Relaxed structures: In(101) on La2O3(0001) (A-type sesquioxide structure)

The metal film is strained to fit the substrate, and the learned potential PET-MAD placed it. DFT then relaxed the substrate's upper half and the film's two nearest planes, with the rest of the film rigid.

The strained film alone (40 In atoms), relaxed in r2SCAN+rVV10:
40
Lattice="0 6.8046 0 -13.7503 3.4023 0 0 0 32.413" pbc="T T F"
In -1.814 1.919 18.821
In -7.368 2.591 18.77
In -12.899 3.347 18.799
In -4.644 4.066 18.772
In -10.192 4.765 18.781
In -1.892 5.321 18.778
In -7.362 5.977 18.794
In -12.859 6.785 18.784
In -4.641 7.456 18.782
In -10.117 8.14 18.838
In -2.738 3.603 21.446
In -5.483 2.291 21.473
In -10.993 2.941 21.468
In -8.242 4.274 21.464
In -13.713 4.955 21.494
In -5.49 5.681 21.481
In -10.962 6.348 21.5
In -2.725 6.986 21.488
In -8.199 7.678 21.492
In -13.739 8.357 21.501
In -3.551 1.93 24.095
In -9.052 2.61 24.095
In -0.801 3.291 24.095
In -6.302 3.971 24.095
In -11.802 4.652 24.095
In -3.551 5.332 24.095
In -9.052 6.013 24.095
In -0.801 6.693 24.095
In -6.302 7.374 24.095
In -11.802 8.054 24.095
In -1.629 1.527 26.794
In -7.129 2.207 26.794
In -4.379 3.568 26.794
In -9.879 4.249 26.794
In -1.629 4.929 26.794
In -7.129 5.61 26.794
In -12.629 6.29 26.794
In -4.379 6.971 26.794
In -9.879 7.651 26.794
In -12.629 9.692 26.794

The substrate's slab alone (28 La and 42 O atoms), relaxed in r2SCAN+rVV10:
70
Lattice="0 6.8046 0 -13.7503 3.4023 0 0 0 32.413" pbc="T T F"
O -7.852 2.272 5.5
O -3.923 2.272 5.5
O -13.745 5.675 5.5
O -9.816 5.675 5.5
O -5.888 5.675 5.5
O -1.959 5.675 5.5
O -11.781 9.077 5.5
La -1.947 1.147 6.103
La -11.769 4.549 6.103
La -7.84 4.549 6.103
La -3.911 4.549 6.103
La -13.733 7.951 6.103
La -9.804 7.951 6.103
La -5.875 7.951 6.103
O -9.841 3.388 7.605
O -5.912 3.388 7.605
O -1.983 3.388 7.605
O -11.805 6.79 7.605
O -7.876 6.79 7.605
O -3.948 6.79 7.605
O -0.019 6.79 7.605
La -7.853 2.271 9.084
La -3.925 2.271 9.084
La -13.746 5.673 9.084
La -9.818 5.673 9.084
La -5.889 5.673 9.084
La -1.96 5.673 9.084
La -11.782 9.076 9.084
O -1.964 1.134 9.743
O -11.786 4.536 9.743
O -7.857 4.536 9.743
O -3.929 4.536 9.743
O 0 4.536 9.743
O -9.822 7.939 9.743
O -5.893 7.939 9.743
O -7.857 2.268 11.527
O -3.929 2.268 11.527
O 0 2.268 11.527
O -9.822 5.671 11.527
O -5.893 5.671 11.527
O -1.964 5.671 11.527
O -11.786 9.073 11.527
La -1.964 1.132 12.183
La -11.785 4.534 12.183
La -7.856 4.534 12.183
La -3.928 4.534 12.183
La 0.001 4.534 12.183
La -9.821 7.937 12.183
La -5.892 7.937 12.183
O -0.005 0.007 13.665
O -9.827 3.409 13.665
O -5.898 3.409 13.665
O -1.969 3.409 13.665
O -11.791 6.812 13.665
O -7.862 6.812 13.665
O -3.934 6.812 13.665
La -7.859 2.256 15.169
La -3.93 2.256 15.169
La -0.002 2.256 15.169
La -9.823 5.658 15.169
La -5.895 5.658 15.169
La -1.966 5.658 15.169
La -11.788 9.061 15.169
O -1.968 1.128 15.773
O -11.789 4.53 15.773
O -7.861 4.53 15.773
O -3.932 4.53 15.773
O -0.003 4.53 15.773
O -9.825 7.933 15.773
O -5.896 7.933 15.773

The strained film alone (40 In atoms), relaxed in r2SCAN+rVV10:
40
Lattice="0 6.8046 0 -13.7503 3.4023 0 0 0 32.413" pbc="T T F"
In -2.382 2.116 18.012
In -7.882 2.797 18.012
In -13.382 3.477 18.012
In -5.132 4.158 18.012
In -10.632 4.838 18.012
In -2.382 5.519 18.012
In -7.882 6.199 18.012
In -13.382 6.88 18.012
In -5.132 7.56 18.012
In -10.632 8.241 18.012
In -0.454 1.643 20.701
In -5.954 2.323 20.701
In -11.454 3.004 20.701
In -3.204 3.684 20.701
In -8.704 4.365 20.701
In -0.454 5.045 20.701
In -5.954 5.726 20.701
In -11.454 6.406 20.701
In -3.204 7.087 20.701
In -8.704 7.767 20.701
In -4.033 1.986 23.307
In -9.533 2.667 23.307
In -1.283 3.347 23.307
In -6.783 4.028 23.307
In -12.283 4.708 23.307
In -4.033 5.389 23.307
In -9.533 6.069 23.307
In -1.283 6.75 23.307
In -6.783 7.43 23.307
In -12.283 8.111 23.307
In -2.111 1.583 26.006
In -7.611 2.264 26.006
In -4.861 3.625 26.006
In -10.361 4.305 26.006
In -2.111 4.986 26.006
In -7.611 5.666 26.006
In -13.111 6.347 26.006
In -4.861 7.027 26.006
In -10.361 7.707 26.006
In -13.111 9.749 26.006
